Relaxed structures from a DFT study of C at the Σ5 (210)[001] symmetric tilt grain boundary in fcc Rh

They can include metastable forms and reference structures, such as a clean host or a free molecule. Learned potentials proposed many of the starting structures, and made any amorphous part.

A bicrystal and its third vector (CRh150), relaxed in r2SCAN:
151
Lattice="9.5015 -4.2492 -0.0018 0 8.4984 0.0036 0 0.0111 26.3078" pbc="T T T"
Rh 6.651 -1.658 1.142
Rh 0.95 2.591 1.146
Rh 4.751 2.59 1.145
Rh 8.551 2.592 1.145
Rh 2.85 6.839 1.145
Rh 8.551 -3.384 1.783
Rh 2.851 0.865 1.787
Rh 6.651 0.865 1.79
Rh 0.95 5.114 1.791
Rh 4.75 5.114 1.787
Rh 4.75 -0.838 2.693
Rh 8.551 -0.839 2.696
Rh 2.851 3.411 2.697
Rh 6.651 3.413 2.694
Rh 0.951 7.662 2.694
Rh 6.65 -2.558 3.577
Rh 0.951 1.691 3.581
Rh 4.751 1.691 3.58
Rh 8.551 1.69 3.578
Rh 2.85 5.94 3.58
Rh 2.849 0.009 4.377
Rh 6.65 0.008 4.378
Rh 0.949 4.257 4.38
Rh 4.75 4.258 4.378
Rh 8.551 4.26 4.373
Rh 4.75 -1.695 5.245
Rh 8.551 -1.697 5.249
Rh 2.85 2.554 5.249
Rh 6.649 2.555 5.244
Rh 0.951 6.805 5.244
Rh 0.95 0.859 6.13
Rh 4.751 0.859 6.128
Rh 8.551 0.86 6.119
Rh 2.85 5.109 6.128
Rh 6.651 5.108 6.13
Rh 2.851 -0.826 6.91
Rh 6.652 -0.828 6.912
Rh 0.949 3.421 6.916
Rh 4.749 3.423 6.914
Rh 8.551 3.428 6.901
Rh 8.552 -2.524 7.798
Rh 2.848 1.724 7.798
Rh 6.654 1.73 7.786
Rh 0.947 5.979 7.787
Rh 4.754 5.974 7.797
Rh 0.949 0.024 8.666
Rh 4.75 0.016 8.659
Rh 8.551 0.026 8.66
Rh 2.851 4.266 8.659
Rh 6.652 4.273 8.666
Rh 8.551 2.583 9.445
Rh 6.656 -1.662 9.477
Rh 0.945 2.587 9.48
Rh 4.748 2.586 9.464
Rh 2.853 6.835 9.464
Rh 2.857 0.859 10.347
Rh 6.633 0.882 10.316
Rh 0.968 5.132 10.317
Rh 4.743 5.108 10.347
Rh 8.551 -3.393 10.366
Rh 8.552 -0.866 11.248
Rh 4.751 -0.847 11.242
Rh 2.85 3.402 11.245
Rh 6.635 3.405 11.249
Rh 0.966 7.655 11.248
Rh 6.623 -2.595 11.922
Rh 0.977 1.655 11.926
Rh 4.744 1.687 11.916
Rh 8.552 1.754 11.897
Rh 2.856 5.936 11.916
Rh 2.869 -0.024 13.11
Rh 6.555 -0.009 13.11
C 8.552 0.023 13.11
Rh 1.048 4.241 13.114
Rh 4.734 4.226 13.114
Rh 8.553 4.23 13.114
Rh 6.624 -2.599 14.297
Rh 0.977 1.649 14.301
Rh 4.744 1.682 14.311
Rh 8.551 1.751 14.329
Rh 2.856 5.931 14.311
Rh 4.752 -0.852 14.976
Rh 8.552 -0.87 14.973
Rh 2.851 3.397 14.98
Rh 6.636 3.401 14.977
Rh 0.968 7.65 14.977
Rh 8.551 -3.398 15.853
Rh 2.857 0.854 15.879
Rh 6.633 0.877 15.91
Rh 0.968 5.126 15.912
Rh 4.744 5.103 15.878
Rh 6.656 -1.668 16.742
Rh 0.944 2.582 16.745
Rh 4.748 2.581 16.762
Rh 8.551 2.577 16.781
Rh 2.853 6.83 16.762
Rh 0.949 0.018 17.556
Rh 4.75 0.01 17.563
Rh 8.552 0.02 17.564
Rh 2.851 4.26 17.566
Rh 6.652 4.267 17.559
Rh 8.551 -2.53 18.42
Rh 2.847 1.719 18.428
Rh 6.654 1.724 18.44
Rh 0.947 5.973 18.442
Rh 4.753 5.968 18.428
Rh 2.852 -0.832 19.308
Rh 6.652 -0.835 19.306
Rh 0.949 3.414 19.31
Rh 4.749 3.417 19.312
Rh 8.551 3.422 19.325
Rh 0.951 0.852 20.094
Rh 4.751 0.853 20.097
Rh 8.552 0.853 20.105
Rh 2.85 5.102 20.096
Rh 6.651 5.101 20.094
Rh 4.751 -1.701 20.974
Rh 8.552 -1.703 20.974
Rh 2.851 2.548 20.977
Rh 6.65 2.549 20.982
Rh 0.952 6.798 20.982
Rh 2.85 0.003 21.845
Rh 6.651 0.002 21.844
Rh 0.95 4.251 21.848
Rh 4.751 4.252 21.848
Rh 8.551 4.254 21.853
Rh 6.651 -2.564 22.64
Rh 0.951 1.685 22.644
Rh 4.752 1.685 22.644
Rh 8.552 1.684 22.646
Rh 2.85 5.934 22.644
Rh 4.751 -0.842 23.526
Rh 8.552 -0.843 23.527
Rh 2.852 3.407 23.529
Rh 6.651 3.409 23.532
Rh 0.951 7.658 23.533
Rh 8.551 -3.386 24.435
Rh 2.851 0.863 24.438
Rh 6.651 0.863 24.435
Rh 0.95 5.112 24.437
Rh 4.75 5.112 24.438
Rh 6.651 -1.666 25.079
Rh 0.95 2.583 25.083
Rh 4.751 2.583 25.083
Rh 8.551 2.584 25.083
Rh 2.85 6.832 25.083
Rh 0.949 0.034 26.269
Rh 4.753 0.031 26.269
Rh 8.551 0.028 26.269
Rh 2.848 4.28 26.269
Rh 6.652 4.283 26.269

A bicrystal and its third vector (CRh60), relaxed in r2SCAN:
61
Lattice="5.7009 -4.2492 -0.0044 1.9003 4.2492 0.0049 0.0015 0.0294 26.3913" pbc="T T T"
Rh 2.852 -1.633 1.143
Rh 6.652 -1.635 1.142
Rh 4.752 -3.365 1.784
Rh 2.851 0.884 1.787
Rh 4.751 -0.817 2.691
Rh 2.852 3.432 2.695
Rh 0.951 1.713 3.579
Rh 4.751 1.712 3.578
Rh 2.851 0.031 4.377
Rh 6.653 0.031 4.378
Rh 4.752 -1.674 5.242
Rh 2.851 2.577 5.248
Rh 0.952 0.884 6.126
Rh 4.753 0.884 6.121
Rh 2.854 -0.8 6.905
Rh 6.652 -0.804 6.91
Rh 4.751 -2.498 7.789
Rh 2.855 1.75 7.792
Rh 0.948 0.04 8.653
Rh 4.755 0.047 8.662
Rh 2.857 -1.647 9.463
Rh 6.649 -1.637 9.476
Rh 4.771 -3.353 10.334
Rh 2.837 0.888 10.316
Rh 2.843 3.414 11.229
Rh 4.762 -0.852 11.256
Rh 0.978 1.679 11.947
Rh 4.726 1.733 11.93
Rh 2.762 -0.038 13.15
C 4.759 0.023 13.152
Rh 6.752 -0.023 13.151
Rh 0.979 1.676 14.363
Rh 4.726 1.732 14.38
Rh 4.762 -0.854 15.045
Rh 2.843 3.412 15.081
Rh 4.772 -3.354 15.966
Rh 2.837 0.887 15.994
Rh 2.858 -1.65 16.837
Rh 6.65 -1.64 16.825
Rh 4.756 0.045 17.643
Rh 0.949 0.037 17.651
Rh 4.752 -2.501 18.512
Rh 2.855 1.748 18.518
Rh 2.854 -0.804 19.395
Rh 6.652 -0.807 19.391
Rh 0.952 0.88 20.182
Rh 4.753 0.879 20.186
Rh 4.753 -1.676 21.061
Rh 2.852 2.574 21.064
Rh 2.852 0.027 21.929
Rh 6.653 0.027 21.928
Rh 0.952 1.71 22.728
Rh 4.752 1.708 22.728
Rh 4.752 -0.815 23.611
Rh 2.852 3.433 23.617
Rh 4.753 -3.361 24.515
Rh 2.852 0.888 24.521
Rh 2.852 -1.645 25.164
Rh 6.652 -1.646 25.165
Rh 0.953 0.075 26.356
Rh 4.754 0.075 26.356
